Relaxed structures from a DFT study of B on Al's site next to a vacancy of N in AlN (P63mc)

They can include metastable forms, forms that only their symmetry keeps from distorting, and reference structures, such as a clean host or a free molecule. Many lattices were held, and may come from another functional. Learned potentials proposed many of the starting structures, and made any amorphous part.

A supercell with the defect (79 Al, 1 B and 79 N atoms, charge +3), relaxed in r2SCAN:
159
Lattice="-12.4285 0 0 6.2142 -5.3817 9.9579 -1.5536 13.4542 0" pbc="T T T"
Al -9.316 1.818 0.02
Al -6.219 1.782 0.001
Al -3.108 1.777 0.005
Al -10.862 4.477 0.015
Al -7.758 4.504 0.015
Al -12.403 7.163 0.007
Al -9.301 7.173 0.002
Al -6.169 7.23 0.026
Al -7.774 9.906 0.016
Al -3.135 12.5 0.028
Al -9.337 12.567 0.005
Al -6.261 12.56 0.015
Al -3.094 6.783 0.117
Al -1.202 10.059 0.113
B -5.083 10.116 0.186
N -4.718 9.903 1.654
N -10.888 -0.905 1.889
N -7.78 -0.901 1.898
N -4.676 -0.892 1.898
N -1.56 -0.903 1.904
N -9.325 1.803 1.94
N -6.211 1.794 1.896
N -3.108 1.796 1.901
N -0.011 1.788 1.893
N -10.868 4.482 1.935
N -7.767 4.492 1.937
N -4.652 4.498 1.887
N -1.557 4.501 1.886
N -9.32 7.185 1.896
N -6.204 7.189 1.903
N -3.109 7.187 1.885
N -0.004 7.179 1.894
N -10.89 9.863 1.891
N -7.782 9.875 1.899
N -1.566 9.867 1.88
Al -3.149 8.996 2.416
Al -10.893 0.894 2.486
Al -7.757 0.889 2.481
Al -4.66 0.903 2.495
Al -1.56 0.902 2.497
Al -9.316 3.591 2.523
Al -6.2 3.581 2.48
Al -3.103 3.587 2.492
Al -0.011 3.579 2.478
Al -10.869 6.292 2.48
Al -7.771 6.3 2.484
Al -4.687 6.271 2.517
Al -1.525 6.275 2.523
Al 0.013 8.95 2.521
Al -9.33 8.971 2.501
Al -6.241 8.975 2.471
Al -10.881 11.661 2.495
Al -7.782 11.668 2.502
Al -4.675 11.689 2.472
Al -1.566 11.69 2.52
N -3.136 8.987 4.314
N -9.327 -1.795 4.391
N -6.212 -1.799 4.392
N -3.108 -1.803 4.359
N -0.009 -1.8 4.395
N -7.744 0.877 4.379
N -4.65 0.892 4.39
N -1.55 0.896 4.397
N 1.53 0.881 4.386
N -6.18 3.583 4.377
N -3.096 3.59 4.392
N -0.022 3.584 4.373
N -7.763 6.314 4.384
N -4.659 6.283 4.393
N -1.556 6.287 4.404
N 1.544 6.307 4.374
N -9.327 8.97 4.398
N -6.201 8.99 4.359
N -0.014 8.973 4.4
N -9.311 3.589 4.54
Al -9.317 1.695 4.911
Al -7.675 4.537 4.911
Al 1.477 4.532 4.908
Al -7.761 -0.917 4.98
Al -4.659 -0.902 4.977
Al -1.562 -0.895 4.983
Al 1.545 -0.914 4.987
Al -6.196 1.785 4.972
Al -3.103 1.791 4.984
Al -0.01 1.8 4.992
Al -4.635 4.486 4.983
Al -1.558 4.485 4.994
Al -9.333 7.182 4.992
Al -6.204 7.204 4.976
Al -3.113 7.196 4.972
Al -0.003 7.186 5.003
Al -7.769 9.867 4.98
Al -4.664 9.879 4.986
Al -1.575 9.864 4.976
Al 1.549 9.869 4.99
N 3.117 1.761 6.846
Al 3.122 3.584 6.752
N -7.728 4.497 6.846
N 1.549 4.492 6.822
N -6.22 -3.604 6.881
N -3.105 -3.58 6.877
N -0.009 -3.597 6.875
N 3.104 -3.595 6.885
N -7.763 -0.906 6.881
N -4.655 -0.903 6.878
N -1.552 -0.887 6.883
N 1.55 -0.898 6.886
N -6.205 1.791 6.877
N -3.097 1.793 6.886
N 0.015 1.831 6.915
N -4.643 4.486 6.881
N -1.526 4.487 6.903
N -9.346 7.145 6.911
N -6.215 7.184 6.875
N -3.11 7.189 6.869
N 0.013 7.16 6.907
Al -7.748 0.885 7.437
Al 1.553 0.894 7.448
Al -6.19 3.579 7.439
Al -7.766 6.286 7.445
Al -6.204 -1.806 7.461
Al -3.101 -1.787 7.479
Al -0.009 -1.8 7.464
Al 3.108 -1.802 7.462
Al -4.646 0.887 7.467
Al -1.542 0.907 7.477
Al -3.086 3.584 7.46
Al 0.043 3.627 7.495
Al 1.542 6.228 7.498
Al -4.658 6.285 7.457
Al -1.564 6.288 7.468
Al -6.21 8.98 7.469
Al -3.115 8.975 7.481
Al -0.002 8.966 7.467
Al 3.097 8.955 7.472
N 4.687 0.884 9.348
N -6.181 3.575 9.349
N -4.652 -4.465 9.371
N -1.565 -4.481 9.38
N 1.559 -4.505 9.368
N 4.638 -4.544 9.375
N -6.196 -1.816 9.369
N -3.092 -1.775 9.384
N -0.012 -1.805 9.369
N 3.111 -1.799 9.369
N -4.647 0.893 9.376
N -1.503 0.94 9.385
N 1.552 0.893 9.354
N -3.059 3.583 9.362
N -7.769 6.289 9.351
N -4.672 6.272 9.365
N -1.576 6.29 9.367
N 0.182 3.752 9.465
N 1.501 6.049 9.466
Al -6.227 -3.614 9.956
Al 4.692 -0.955 9.951
Al 1.531 -0.949 9.951
Al -4.588 4.485 9.954
Al -6.187 7.226 9.954
